Relaxed crystal structures

CeVO3 (Pnma), relaxed in r2SCAN:
{"group": "Pnma", "cell": {"a": 5.638, "b": 7.759, "c": 5.434}, "sites": [["Ce", "4c", 0.0467, 0.25, 0.4897], ["V", "4a", 0, 0, 0], ["O", "4c", 0.4716, 0.25, 0.5876], ["O", "8d", 0.2004, 0.5458, 0.7009]]}

CaOsO3 (Pnma), relaxed in r2SCAN:
{"group": "Pnma", "cell": {"a": 5.614, "b": 7.669, "c": 5.335}, "sites": [["Ca", "4c", 0.0631, 0.25, 0.48], ["Os", "4a", 0, 0, 0], ["O", "4c", 0.4694, 0.25, 0.6032], ["O", "8d", 0.201, 0.5488, 0.6945]]}

SrMoO3 (Pnma), relaxed in r2SCAN:
{"group": "Pnma", "cell": {"a": 5.664, "b": 7.861, "c": 5.677}, "sites": [["Sr", "4c", 0.0068, 0.25, 0.4976], ["Mo", "4a", 0, 0, 0], ["O", "4c", 0.4985, 0.25, 0.5342], ["O", "8d", 0.2377, 0.5184, 0.7378]]}
